Relaxed point defects in Ca2SbScO6 (P21/c)

Each is one defect in a periodic cell, named by the atoms that it adds and removes. Nearby atoms may have rearranged, and its site needn't be the most stable one. Unless it was free, the lattice is the bulk crystal's, which may come from another functional.

Ca in place of one Sb atom (Ca17O48Sb7Sc8, charge -3), loosely relaxed in r2SCAN:
80
Lattice="-10.9808 0 0.0004 -5.4905 5.6433 -7.853 -5.4905 -5.6433 -7.853" pbc="T T T"
Ca -19.356 -0.331 -13.801
Ca -13.749 -0.284 -13.787
O -17.029 0.193 -13.802
O -11.613 0.262 -13.589
O -15.319 -1.697 -12.163
O -9.82 -1.706 -12.173
O -14.78 1.182 -12.205
O -9.264 1.181 -12.2
Sc -16.476 0.009 -11.786
Sc -11.001 0.024 -11.776
Sb -8.236 2.82 -11.779
O -17.605 1.727 -11.361
O -18.141 -1.2 -11.341
O -12.661 -1.221 -11.297
O -12.16 1.72 -11.275
O -14.253 -3.028 -9.889
O -8.822 -2.982 -9.898
O -14.296 2.636 -9.89
O -8.821 2.568 -9.901
Ca -16.533 -2.554 -9.809
Ca -11.072 -2.5 -9.83
O -15.958 -0.195 -9.762
Ca -13.661 0.304 -9.788
Ca -8.172 0.293 -9.824
Ca -11.066 3.121 -9.788
O -10.424 -0.198 -9.735
Ca -16.564 3.202 -9.713
O -11.966 -3.979 -8.268
O -6.646 -3.811 -8.328
O -12.566 -1.098 -8.258
O -12.019 1.625 -8.279
O -7.29 4.437 -8.336
O -12.569 4.537 -8.251
O -7.141 -1.025 -8.198
O -6.53 1.639 -8.234
Sc -8.223 -2.806 -7.863
Sb -16.469 0 -7.851
Sb -10.98 0.001 -7.853
Sc -8.253 2.838 -7.873
Sb -10.978 5.641 -7.852
Ca -5.491 5.642 -7.852
Sc -13.706 -2.839 -7.832
Sc -13.736 2.804 -7.841
O -9.388 -4.539 -7.45
O -15.429 -1.642 -7.47
O -14.817 1.023 -7.505
O -9.392 1.095 -7.45
O -14.661 -4.448 -7.389
O -9.941 -1.625 -7.427
O -15.313 3.81 -7.375
O -9.987 3.98 -7.434
Ca -5.399 -3.202 -5.991
O -11.536 0.197 -5.971
Ca -10.897 -3.12 -5.916
Ca -13.788 -0.294 -5.876
Ca -8.299 -0.302 -5.917
O -6.001 0.191 -5.942
Ca -10.887 2.501 -5.877
Ca -5.425 2.55 -5.894
O -13.144 -2.572 -5.806
O -7.666 -2.635 -5.812
O -13.136 2.981 -5.806
O -7.703 3.029 -5.818
O -9.801 -1.72 -4.432
O -9.303 1.223 -4.412
O -3.819 1.199 -4.361
O -4.358 -1.73 -4.343
Sb -8.236 -2.82 -3.924
Sc -10.958 -0.025 -3.93
Sc -5.486 -0.009 -3.917
Sb -8.234 2.82 -3.928
Sb -2.745 2.822 -3.926
O -12.7 -1.18 -3.514
O -7.182 -1.179 -3.495
O -12.141 1.705 -3.531
O -6.639 1.699 -3.542
O -10.35 -0.261 -2.117
O -4.928 -0.194 -1.902
Ca -8.217 0.282 -1.904
Ca -2.602 0.329 -1.907

Ca in place of one Sb atom (Ca17O48Sb7Sc8, charge -2, atomic moments summing to 0.9 μB), loosely relaxed in r2SCAN:
80
Lattice="-10.9808 0 0.0004 -5.4905 5.6433 -7.853 -5.4905 -5.6433 -7.853" pbc="T T T"
Ca -19.336 -0.329 -13.789
Ca -13.783 -0.286 -13.782
O -17.019 0.189 -13.803
O -11.616 0.273 -13.596
O -15.315 -1.695 -12.161
O -9.822 -1.704 -12.175
O -14.786 1.19 -12.205
O -9.27 1.181 -12.194
Sc -16.477 0.009 -11.785
Sc -10.98 0.012 -11.745
O -18.142 -1.201 -11.351
O -17.61 1.725 -11.37
O -12.654 -1.22 -11.304
O -12.157 1.703 -11.301
O -14.256 -3.031 -9.885
O -8.815 -2.981 -9.896
O -14.287 2.639 -9.889
O -8.808 2.578 -9.896
Ca -16.534 -2.536 -9.819
Ca -11.07 -2.515 -9.828
O -15.965 -0.186 -9.763
Ca -13.668 0.297 -9.791
Ca -8.161 0.291 -9.827
Ca -11.059 3.122 -9.798
O -10.415 -0.203 -9.731
Ca -16.571 3.168 -9.726
O -11.986 -3.987 -8.264
O -6.638 -3.822 -8.338
O -12.563 -1.103 -8.259
O -12.022 1.623 -8.287
O -7.275 4.439 -8.345
O -7.14 -1.03 -8.196
O -6.535 1.638 -8.228
O -12.567 4.532 -8.244
Sc -8.227 -2.801 -7.866
Sb -10.98 -0.001 -7.853
Sb -5.489 -0.002 -7.852
Sc -8.255 2.822 -7.866
Ca -5.491 5.642 -7.852
Sc -13.704 -2.822 -7.84
Sc -13.732 2.798 -7.838
O -9.389 -4.534 -7.458
O -15.425 -1.642 -7.477
O -14.819 1.027 -7.508
O -14.678 -4.447 -7.375
O -9.937 -1.623 -7.418
O -9.396 1.102 -7.449
O -15.321 3.82 -7.366
O -9.97 3.987 -7.438
Ca -5.392 -3.169 -5.978
O -11.544 0.203 -5.976
Ca -10.901 -3.121 -5.907
Ca -13.799 -0.293 -5.874
Ca -8.291 -0.298 -5.914
O -5.994 0.184 -5.941
Ca -10.89 2.514 -5.877
Ca -5.425 2.534 -5.885
O -13.154 -2.582 -5.81
O -7.673 -2.639 -5.814
O -13.144 2.98 -5.808
O -7.704 3.031 -5.821
O -9.804 -1.703 -4.404
O -9.307 1.222 -4.404
O -3.818 1.2 -4.352
O -4.353 -1.727 -4.335
Sc -10.98 -0.012 -3.962
Sb -8.235 -2.821 -3.925
Sb -2.746 -2.822 -3.927
Sc -5.485 -0.01 -3.918
Sb -8.234 2.821 -3.926
Sb -2.744 2.821 -3.925
O -12.692 -1.18 -3.517
O -7.175 -1.189 -3.496
O -12.138 1.703 -3.53
O -6.643 1.696 -3.546
O -10.346 -0.273 -2.109
O -4.939 -0.19 -1.901
Ca -8.181 0.286 -1.912
Ca -2.623 0.329 -1.919
Sb -5.488 0 0.001

Sc in place of one O atom (Ca16O47Sb8Sc9, charge +1), loosely relaxed in r2SCAN:
80
Lattice="-10.9808 0 0.0004 -5.4905 5.6433 -7.853 -5.4905 -5.6433 -7.853" pbc="T T T"
Sb -16.495 -0.001 -15.676
O -16.948 0.238 -13.762
Ca -19.226 -0.336 -13.726
Ca -14.21 -0.25 -13.635
O -11.963 0.237 -13.35
O -9.322 1.2 -12.259
O -9.988 -1.767 -12.166
O -15.455 -1.659 -12.125
O -14.862 1.218 -12.056
Sb -8.27 -2.825 -11.738
Sb -13.655 -2.702 -11.672
Sc -16.555 0.05 -11.721
Sc -10.898 0.131 -11.672
Sb -13.754 2.81 -11.699
Sb -8.228 2.821 -11.745
O -18.27 -1.143 -11.383
O -17.665 1.712 -11.295
O -12.21 1.661 -11.16
Ca -16.496 -2.428 -10.021
O -8.79 -2.996 -9.86
O -8.858 2.546 -9.886
O -14.33 -3.104 -9.776
Ca -11.01 -2.607 -9.787
O -14.321 2.664 -9.795
O -16.008 -0.176 -9.72
O -10.47 -0.241 -9.732
Ca -8.17 0.272 -9.728
Ca -13.751 0.361 -9.688
Ca -16.589 3.145 -9.715
Ca -11.115 3.076 -9.683
O -6.515 -3.727 -8.48
O -11.989 -4 -8.256
O -12.57 -1.122 -8.316
O -7.252 4.39 -8.324
O -12.078 1.583 -8.192
Sb -16.262 -5.177 -8.146
O -7.175 -1.066 -8.142
O -6.555 1.595 -8.149
O -12.621 4.535 -8.144
Sc -8.356 2.757 -7.874
Sc -13.69 -2.767 -7.838
Sc -8.253 -2.797 -7.828
Sb -5.515 -0.073 -7.813
Sb -11.002 -0.036 -7.834
Sc -13.751 2.782 -7.784
O -9.369 -4.55 -7.499
O -9.417 1.055 -7.466
O -14.588 -4.517 -7.433
O -15.436 -1.701 -7.436
O -9.947 -1.663 -7.444
O -14.85 0.975 -7.42
O -10.001 3.974 -7.38
O -15.431 3.713 -7.243
Sc -6.196 4.309 -6.601
Ca -10.901 -3.057 -5.858
Ca -8.305 -0.277 -5.863
O -5.983 -0.036 -5.876
O -11.502 0.123 -5.935
O -7.604 3.035 -5.905
Ca -5.485 -3.032 -5.8
O -7.751 -2.68 -5.768
O -13.154 -2.61 -5.78
Ca -13.768 -0.328 -5.801
Ca -10.931 2.506 -5.804
O -13.229 2.96 -5.766
Ca -5.232 2.061 -5.677
O -9.262 1.33 -4.377
O -9.792 -1.668 -4.313
O -4.313 -1.739 -4.29
O -3.772 1.109 -4.225
Sc -10.943 0.027 -3.952
Sc -5.493 -0.127 -3.819
O -12.136 1.72 -3.56
O -12.641 -1.191 -3.467
O -6.576 1.59 -3.524
O -7.134 -1.278 -3.43
O -10.259 -0.154 -2.034
Ca -8.007 0.338 -1.98
Ca -2.708 0.275 -1.948
O -4.973 -0.261 -1.844

Sc in place of one O atom (Ca16O47Sb8Sc9, charge +3), loosely relaxed in r2SCAN:
80
Lattice="-10.9808 0 0.0004 -5.4905 5.6433 -7.853 -5.4905 -5.6433 -7.853" pbc="T T T"
Sb -16.466 -0.017 -15.664
Sb -10.814 -0.08 -15.449
O -16.928 0.185 -13.759
Ca -13.818 -0.291 -13.739
O -11.595 0.21 -13.675
Ca -19.156 -0.372 -13.589
O -14.73 1.154 -12.157
O -9.304 1.194 -12.217
O -9.82 -1.738 -12.14
O -15.371 -1.732 -11.959
Sc -16.42 0.101 -11.783
Sb -13.679 2.779 -11.791
Sb -8.233 2.804 -11.775
Sb -13.743 -2.827 -11.691
Sc -10.973 -0.026 -11.726
O -18.205 -1.115 -11.406
O -17.616 1.732 -11.385
O -12.093 1.693 -11.367
O -12.654 -1.257 -11.244
O -8.681 -2.97 -9.865
O -14.186 2.686 -9.875
O -14.367 -3.136 -9.755
Ca -10.983 -2.56 -9.793
Ca -16.912 -1.943 -9.777
O -10.406 -0.17 -9.754
Ca -13.642 0.338 -9.794
Ca -8.18 0.379 -9.76
O -8.711 2.683 -9.845
Ca -11.014 3.059 -9.797
O -15.996 0.056 -9.699
Ca -16.489 2.987 -9.712
O -6.478 -3.894 -8.511
O -12.539 -1.127 -8.281
O -12.017 1.609 -8.278
O -12.104 -4.045 -8.195
O -7.116 -0.988 -8.14
O -6.533 1.695 -8.092
O -12.579 4.519 -8.112
O -6.969 4.589 -8.14
Sb -10.939 0.013 -7.88
Sc -8.214 -2.827 -7.835
Sc -13.647 -2.676 -7.846
Sb -5.457 0.076 -7.753
Sc -13.678 2.78 -7.795
Sc -8.21 2.854 -7.801
O -9.375 -4.523 -7.503
O -9.911 -1.638 -7.491
O -15.427 -1.63 -7.446
O -14.795 1.077 -7.428
O -9.369 1.132 -7.429
O -9.88 4.038 -7.403
O -15.376 3.846 -7.304
Ca -10.908 -3.145 -5.997
O -11.541 0.159 -6.012
O -7.677 -2.692 -5.853
Ca -8.235 -0.286 -5.892
O -5.963 0.191 -5.871
Ca -5.445 -3.046 -5.765
O -13.234 -2.678 -5.849
Ca -13.825 -0.28 -5.827
Ca -10.842 2.521 -5.823
Ca -5.488 2.531 -5.779
O -13.112 2.952 -5.76
O -7.802 2.983 -5.741
O -9.773 -1.809 -4.474
O -4.316 -1.702 -4.27
Sc -10.998 -0.323 -4.179
O -3.766 1.165 -4.246
O -9.398 1.171 -4.145
Sc -5.444 -0.015 -3.895
Sb -2.736 2.799 -3.907
O -12.693 -1.189 -3.559
O -7.12 -1.237 -3.607
O -12.034 1.697 -3.475
O -6.69 1.667 -3.467
O -10.314 -0.455 -2.103
Sc -10.549 1.404 -2.122
Ca -7.899 0.113 -1.996
O -5.047 -0.192 -1.867
Ca -2.714 0.221 -1.899

Sc in place of one O atom (Ca16O47Sb8Sc9, charge +5), loosely relaxed in r2SCAN:
80
Lattice="-10.9808 0 0.0004 -5.4905 5.6433 -7.853 -5.4905 -5.6433 -7.853" pbc="T T T"
O -16.966 0.113 -13.798
O -11.546 0.075 -13.846
Ca -13.883 -0.338 -13.717
Ca -19.19 -0.436 -13.629
O -9.336 1.202 -12.426
O -9.856 -1.846 -12.155
O -15.313 -1.751 -12.119
O -14.81 1.115 -12.139
Sc -16.475 -0.057 -11.806
Sc -10.985 -0.083 -11.815
Sb -13.766 2.746 -11.766
Sb -8.272 2.773 -11.816
O -17.687 1.628 -11.53
O -12.14 1.658 -11.452
O -18.189 -1.273 -11.447
O -12.646 -1.232 -11.398
Ca -16.567 2.997 -9.983
O -8.705 -3.22 -9.924
Ca -16.539 -2.632 -9.899
O -10.427 -0.188 -9.856
Ca -13.671 0.224 -9.892
Ca -8.16 0.237 -9.884
O -8.778 2.567 -9.94
O -14.233 -3.005 -9.822
Ca -10.966 -2.602 -9.812
O -15.959 -0.246 -9.796
O -14.243 2.534 -9.842
Ca -11.056 3.016 -9.804
O -7.17 4.44 -8.383
O -7.14 -1.17 -8.315
O -12.513 -1.043 -8.263
O -12.17 -4.062 -8.152
O -6.456 1.663 -8.234
O -12.627 4.518 -8.211
O -6.343 -4.011 -8.136
Sb -5.591 -0.052 -7.98
O -11.993 1.575 -8.046
Sc -8.241 -2.917 -7.886
Sc -13.59 -2.628 -7.937
Sb -10.807 -0.061 -7.95
Sc -8.245 2.757 -7.899
Sc -13.745 2.883 -7.94
Sb -5.673 5.466 -7.882
Sb -11.005 5.602 -7.833
O -9.94 -1.798 -7.66
O -9.203 0.993 -7.648
O -9.4 -4.592 -7.501
O -15.53 -1.782 -7.479
O -9.926 3.962 -7.517
O -14.861 0.867 -7.364
O -15.345 4.111 -7.359
O -10.953 0.025 -5.964
O -5.948 -0.044 -5.957
Ca -12.956 0.713 -6.039
Ca -10.907 -3.106 -5.901
O -13.423 -2.317 -5.869
Ca -8.377 -0.335 -5.871
Ca -5.48 2.472 -5.903
Ca -10.707 2.57 -5.885
O -13.215 2.904 -5.862
Ca -5.691 -3.269 -5.819
O -7.868 -2.686 -5.842
Sc -14.958 -0.803 -5.814
O -7.787 2.918 -5.845
O -3.783 0.96 -4.464
O -9.897 -1.839 -4.186
O -4.522 -1.815 -4.206
O -9.23 1.136 -4.193
Sc -10.894 -0.081 -3.867
Sb -2.764 2.734 -3.932
Sb -8.221 2.803 -3.902
Sc -5.681 -0.013 -3.785
O -12.141 1.583 -3.754
O -12.644 -1.276 -3.547
O -7.257 -1.242 -3.523
O -6.615 1.715 -3.537
Ca -2.821 0.094 -2.102
Ca -8.143 0.276 -2
O -5.091 -0.195 -1.892
O -10.388 -0.178 -1.814

Sc in place of one O atom (Ca16O47Sb8Sc9, charge -1), loosely relaxed in r2SCAN:
80
Lattice="-10.9808 0 0.0004 -5.4905 5.6433 -7.853 -5.4905 -5.6433 -7.853" pbc="T T T"
Ca -19.18 -0.348 -13.768
O -16.943 0.256 -13.784
Ca -14.228 -0.241 -13.673
O -12.02 0.474 -13.458
O -10.939 -1.636 -12.243
O -9.211 1.051 -12.189
O -15.458 -1.664 -12.139
O -14.862 1.229 -12.083
Sb -19.172 -2.791 -11.8
Sb -8.245 2.765 -11.772
Sb -13.664 -2.701 -11.653
Sc -16.533 0.038 -11.715
Sc -10.982 0.24 -11.689
Sb -13.788 2.82 -11.682
O -17.631 1.728 -11.318
O -18.12 -1.126 -11.248
O -12.29 1.667 -11.088
Ca -16.536 -2.42 -9.956
Ca -10.964 -2.6 -9.914
O -8.828 2.548 -9.891
O -14.391 -3.153 -9.751
O -8.747 -3.079 -9.767
O -10.44 -0.249 -9.758
O -14.372 2.689 -9.774
Ca -16.623 3.163 -9.76
O -15.947 -0.153 -9.707
Ca -8.16 0.279 -9.739
Ca -11.087 3.086 -9.703
Ca -13.739 0.392 -9.639
O -12.001 -3.986 -8.31
O -6.429 -3.718 -8.315
O -12.557 -1.13 -8.305
O -12.056 1.562 -8.261
O -7.212 4.432 -8.309
O -7.125 -1.072 -8.153
O -6.544 1.616 -8.205
O -12.649 4.595 -8.212
Sb -16.303 -5.29 -8.1
Sb -11.019 -5.628 -7.854
Sc -13.695 -2.804 -7.873
Sb -10.975 -0.036 -7.865
Sc -8.288 2.816 -7.891
Sc -8.258 -2.812 -7.845
Sb -5.494 -0.017 -7.814
Sc -13.693 2.807 -7.732
O -9.41 -4.525 -7.469
O -9.393 1.075 -7.487
O -15.367 -1.618 -7.432
O -9.921 -1.638 -7.426
O -14.824 1.018 -7.395
O -10.001 3.995 -7.438
O -14.702 -4.454 -7.315
O -15.312 3.723 -6.972
Sc -6.139 4.328 -6.314
Ca -5.538 -3.011 -5.988
O -11.474 0.124 -5.957
Ca -10.889 -3.061 -5.862
Ca -13.729 -0.385 -5.868
Ca -8.308 -0.28 -5.873
O -6.009 -0.001 -5.901
Ca -10.757 2.476 -5.853
O -12.872 3.013 -5.909
O -7.711 3.081 -5.91
O -13.16 -2.651 -5.797
O -7.79 -2.62 -5.743
Ca -5.082 2.042 -5.514
O -4.441 -1.956 -4.268
O -9.839 -1.674 -4.29
O -9.243 1.284 -4.348
O -3.742 0.78 -4.217
Sc -10.966 0.033 -3.961
Sc -5.472 -0.201 -3.853
O -12.663 -1.229 -3.512
O -6.574 1.529 -3.531
O -12.118 1.697 -3.512
O -7.168 -1.288 -3.42
Ca -8.038 0.332 -2.051
O -10.298 -0.158 -2.033
Ca -2.733 0.266 -2.036
O -4.97 -0.272 -1.859

Sc in place of one O atom (Ca16O47Sb8Sc9, charge -3), loosely relaxed in r2SCAN:
80
Lattice="-10.9808 0 0.0004 -5.4905 5.6433 -7.853 -5.4905 -5.6433 -7.853" pbc="T T T"
O -17.028 0.342 -13.911
Ca -19.254 -0.241 -13.692
O -11.622 0.095 -13.692
Ca -13.897 -0.377 -13.624
O -9.859 -1.72 -12.172
O -14.761 1.2 -12.231
O -9.303 1.288 -12.208
O -15.481 -1.616 -12.149
Sc -16.536 0.143 -11.875
Sb -13.669 2.786 -11.796
Sc -11.014 -0.014 -11.713
O -18.309 -0.754 -11.538
O -12.029 1.745 -11.487
O -17.565 1.944 -11.53
O -12.674 -1.144 -11.312
Ca -17.129 -1.943 -9.974
Ca -10.958 -2.493 -9.944
O -16.213 0.222 -9.867
Ca -8.203 0.485 -9.871
O -14.158 2.521 -9.915
O -8.77 2.727 -9.917
O -8.802 -3.027 -9.778
Ca -13.924 0.065 -9.766
Ca -16.409 2.899 -9.786
Ca -11.054 3.078 -9.816
O -10.419 -0.16 -9.741
Sc -15.771 -4.099 -9.195
O -14.898 -2.251 -9.078
O -11.923 -3.982 -8.434
O -7.443 -0.881 -8.27
O -12.001 1.663 -8.274
O -12.493 4.542 -8.307
O -7.284 4.473 -8.253
O -12.584 -1.034 -8.237
O -6.387 -3.398 -8.115
O -6.548 1.689 -8.1
Sc -8.262 -2.741 -7.861
Sb -11 0.032 -7.852
Sc -13.692 2.794 -7.875
Sc -13.475 -2.836 -7.798
Sc -8.25 2.78 -7.778
Sb -5.539 -0.057 -7.741
Sb -5.619 5.31 -7.672
O -9.306 -4.569 -7.456
O -14.799 1.134 -7.469
O -9.431 1.154 -7.519
O -14.635 -4.405 -7.379
O -10.015 -1.609 -7.393
O -9.934 4.011 -7.389
O -15.495 3.773 -7.345
Ca -8.352 -0.318 -6.009
O -13.112 3.176 -6.012
Ca -5.466 -3.217 -5.927
Ca -10.846 -3.071 -5.862
O -13.121 -2.467 -5.859
Ca -13.73 -0.178 -5.908
O -11.544 0.25 -5.944
Ca -10.874 2.534 -5.885
O -7.699 -2.624 -5.832
O -6.198 0.265 -5.84
Ca -5.529 2.447 -5.749
O -7.791 3.037 -5.74
O -9.365 1.119 -4.658
O -4.306 -1.671 -4.547
O -3.839 1.155 -4.453
O -9.771 -1.786 -4.365
Sb -13.722 -2.706 -3.971
Sc -5.429 -0.018 -3.99
Sb -13.687 2.834 -4.042
Sc -10.828 -0.074 -3.896
Sb -8.348 2.716 -3.81
O -6.457 1.69 -3.563
O -7.047 -1.295 -3.528
O -12.703 -1.063 -3.537
O -11.577 1.471 -2.85
O -9.844 -0.375 -2.093
Ca -7.732 0.208 -2.096
Ca -2.633 0.376 -1.982
O -4.899 -0.241 -1.932
Sb -5.413 0.005 -0.032

Sc in place of one O atom (Ca16O47Sb8Sc9, charge +2, atomic moments summing to 0.7 μB), loosely relaxed in r2SCAN:
80
Lattice="-10.9808 0 0.0004 -5.4905 5.6433 -7.853 -5.4905 -5.6433 -7.853" pbc="T T T"
Sb -16.494 -0.003 -15.672
O -16.921 0.214 -13.752
Ca -19.218 -0.321 -13.75
Ca -14.192 -0.223 -13.665
O -11.973 0.196 -13.308
O -9.306 1.211 -12.279
O -9.977 -1.755 -12.158
O -15.358 -1.676 -12.12
O -14.85 1.209 -12.05
Sb -8.26 -2.819 -11.726
Sc -16.543 0.066 -11.711
Sc -10.867 0.157 -11.66
Sb -13.752 2.809 -11.7
Sb -8.229 2.824 -11.749
O -18.23 -1.152 -11.38
O -17.661 1.714 -11.303
O -12.204 1.671 -11.152
Ca -16.509 -2.416 -9.985
O -8.773 -2.987 -9.852
O -8.854 2.544 -9.886
O -14.273 -3.058 -9.846
Ca -10.99 -2.608 -9.751
O -14.313 2.678 -9.794
O -16.015 -0.157 -9.718
O -10.455 -0.236 -9.732
Ca -8.158 0.264 -9.727
Ca -13.76 0.381 -9.675
Ca -16.583 3.142 -9.715
Ca -11.116 3.082 -9.684
O -6.516 -3.727 -8.458
O -12.562 -1.12 -8.352
O -7.272 4.396 -8.277
O -12.004 -4.006 -8.241
O -12.07 1.592 -8.181
Sb -16.297 -5.202 -8.12
O -7.168 -1.064 -8.14
O -6.554 1.619 -8.13
O -12.623 4.538 -8.125
Sc -8.373 2.747 -7.886
Sc -13.675 -2.753 -7.838
Sc -8.249 -2.8 -7.823
Sb -5.518 -0.058 -7.81
Sb -11.003 -0.036 -7.838
Sc -13.744 2.788 -7.79
O -14.615 -4.486 -7.465
O -9.378 -4.543 -7.52
O -15.422 -1.682 -7.454
O -9.95 -1.668 -7.45
O -9.42 1.052 -7.454
O -14.851 0.99 -7.425
O -10.003 3.969 -7.389
O -15.42 3.737 -7.254
Sc -6.189 4.295 -6.582
Ca -10.902 -3.061 -5.858
Ca -8.312 -0.322 -5.885
O -5.981 -0.017 -5.873
O -11.525 0.109 -5.943
Ca -5.47 -3.03 -5.834
O -7.744 -2.693 -5.767
O -13.158 -2.6 -5.788
Ca -13.783 -0.325 -5.807
Ca -10.976 2.493 -5.835
O -13.257 2.957 -5.764
O -7.613 3.026 -5.84
Ca -5.169 2.064 -5.678
O -9.302 1.25 -4.422
O -9.803 -1.686 -4.311
O -4.325 -1.738 -4.288
O -3.775 1.109 -4.202
Sc -10.978 -0.007 -3.959
Sb -8.232 2.799 -3.907
Sc -5.498 -0.133 -3.83
O -12.12 1.73 -3.568
O -6.604 1.648 -3.53
O -7.149 -1.258 -3.437
O -12.655 -1.195 -3.446
O -10.278 -0.127 -2.028
O -5.003 -0.241 -1.851
Ca -8.016 0.302 -1.934
Ca -2.73 0.278 -1.933

Sc in place of one O atom (Ca16O47Sb8Sc9, charge +4, atomic moments summing to 0.7 μB), loosely relaxed in r2SCAN:
80
Lattice="-10.9808 0 0.0004 -5.4905 5.6433 -7.853 -5.4905 -5.6433 -7.853" pbc="T T T"
Sb -16.46 -0.021 -15.651
Ca -13.817 -0.292 -13.73
O -16.921 0.169 -13.749
O -11.565 0.254 -13.746
Ca -19.169 -0.38 -13.609
O -9.311 1.196 -12.258
O -9.818 -1.744 -12.112
O -14.73 1.138 -12.134
O -15.384 -1.788 -11.925
Sb -19.196 -2.838 -11.752
Sc -16.428 0.071 -11.777
Sb -13.681 2.772 -11.782
Sb -8.243 2.792 -11.781
Sb -13.711 -2.819 -11.703
Sc -10.96 -0.014 -11.745
O -18.18 -1.139 -11.386
O -17.628 1.709 -11.409
O -12.087 1.692 -11.386
O -12.649 -1.231 -11.291
O -8.732 2.648 -9.857
O -14.177 2.685 -9.864
O -14.324 -3.125 -9.752
O -8.603 -2.987 -9.834
Ca -10.954 -2.563 -9.8
O -10.4 -0.173 -9.764
Ca -13.643 0.334 -9.816
Ca -8.172 0.358 -9.771
Ca -16.486 2.943 -9.776
Ca -11.019 3.059 -9.807
Ca -16.899 -1.947 -9.703
O -16.006 0.068 -9.689
O -6.304 -3.97 -8.474
O -12.535 -1.114 -8.309
O -12.018 1.614 -8.27
O -12.094 -4.038 -8.174
O -7.064 4.569 -8.18
O -7.118 -0.993 -8.111
O -6.535 1.717 -8.105
O -12.581 4.529 -8.092
Sb -10.942 0.01 -7.891
Sc -8.255 -2.812 -7.807
Sc -13.627 -2.653 -7.842
Sc -13.667 2.791 -7.805
Sc -8.244 2.827 -7.813
Sb -5.466 0.106 -7.744
Sb -5.462 5.542 -7.71
O -9.362 -4.53 -7.498
O -9.921 -1.654 -7.485
O -15.418 -1.596 -7.456
O -14.837 1.145 -7.387
O -9.378 1.112 -7.411
O -9.889 4.028 -7.396
O -15.348 3.976 -7.292
Ca -10.922 -3.166 -5.969
O -11.551 0.138 -6.016
Ca -8.229 -0.282 -5.865
O -5.966 0.209 -5.863
Ca -5.456 -3.014 -5.761
O -7.703 -2.689 -5.845
O -13.232 -2.65 -5.847
Ca -13.851 -0.259 -5.828
Ca -10.86 2.523 -5.839
Ca -5.463 2.552 -5.797
O -13.131 2.946 -5.761
O -7.798 2.974 -5.751
O -9.803 -1.826 -4.406
O -4.311 -1.692 -4.262
Sc -11.04 -0.347 -4.202
O -3.759 1.163 -4.201
O -9.379 1.129 -4.122
Sc -5.45 -0.013 -3.898
O -7.129 -1.235 -3.614
O -12.685 -1.216 -3.529
O -12.044 1.665 -3.504
O -6.675 1.678 -3.466
Sc -10.472 1.457 -2.292
Ca -7.856 0.121 -1.979
Ca -2.762 0.206 -1.951
O -10.318 -0.409 -1.94
O -5.077 -0.188 -1.863

Sc in place of one O atom (Ca16O47Sb8Sc9, charge -2, atomic moments summing to 0.9 μB), loosely relaxed in r2SCAN:
80
Lattice="-10.9808 0 0.0004 -5.4905 5.6433 -7.853 -5.4905 -5.6433 -7.853" pbc="T T T"
O -16.968 0.322 -13.888
Ca -13.991 -0.332 -13.661
Ca -19.22 -0.198 -13.686
O -11.744 0.117 -13.619
O -9.885 -1.714 -12.153
O -15.504 -1.616 -12.192
O -14.771 1.242 -12.224
O -9.324 1.274 -12.202
Sb -13.774 -2.79 -11.765
Sc -16.518 0.171 -11.831
Sc -11.002 0.012 -11.701
O -18.294 -0.732 -11.504
O -17.56 1.942 -11.49
O -12.091 1.737 -11.398
O -12.646 -1.12 -11.225
Ca -17.09 -1.999 -10.045
Ca -10.953 -2.49 -9.922
O -16.035 0.07 -9.854
O -14.192 2.612 -9.907
O -8.797 2.706 -9.926
O -8.779 -3 -9.778
Ca -13.737 0.308 -9.775
Ca -8.238 0.457 -9.838
Ca -16.449 2.977 -9.758
Ca -11.07 3.106 -9.798
O -14.427 -2.924 -9.671
O -10.459 -0.152 -9.711
Sc -15.865 -4.239 -9.166
O -11.902 -3.961 -8.362
O -7.225 4.398 -8.4
O -7.366 -0.887 -8.275
O -12.045 1.66 -8.276
O -12.518 4.581 -8.302
O -12.66 -1.01 -8.175
O -6.528 1.626 -8.17
O -6.326 -3.321 -8.113
Sc -8.233 -2.723 -7.861
Sc -13.719 2.838 -7.859
Sc -13.482 -2.872 -7.824
Sb -5.475 -0.095 -7.784
Sb -11.025 0.034 -7.826
Sc -8.234 2.763 -7.821
Sb -5.699 5.268 -7.558
O -9.278 -4.572 -7.496
O -9.449 1.159 -7.475
O -10.01 -1.595 -7.403
O -14.818 1.154 -7.448
O -9.928 4.008 -7.429
O -14.708 -4.346 -7.324
O -15.501 3.792 -7.281
Ca -8.346 -0.286 -5.973
O -13.117 3.215 -6.014
Ca -5.457 -3.2 -5.921
Ca -10.857 -3.065 -5.87
O -13.137 -2.514 -5.855
Ca -13.735 -0.201 -5.876
O -6.152 0.222 -5.875
O -11.527 0.279 -5.914
Ca -10.902 2.562 -5.905
O -7.692 3.107 -5.871
O -7.682 -2.607 -5.827
Ca -5.476 2.399 -5.778
O -4.331 -1.677 -4.505
O -9.3 1.158 -4.455
O -9.759 -1.73 -4.414
O -3.88 1.17 -4.421
Sb -13.734 -2.725 -3.966
Sc -5.462 -0.027 -3.984
Sb -13.706 2.851 -4.037
Sb -8.193 -2.814 -3.945
Sc -10.869 -0.081 -3.893
O -12.737 -1.059 -3.589
O -7.077 -1.254 -3.514
O -6.578 1.699 -3.497
O -11.657 1.418 -2.829
Ca -7.829 0.249 -2.084
O -9.956 -0.454 -2.047
Ca -2.682 0.354 -2.016
O -4.932 -0.213 -1.939
Sb -5.414 0.01 -0.036
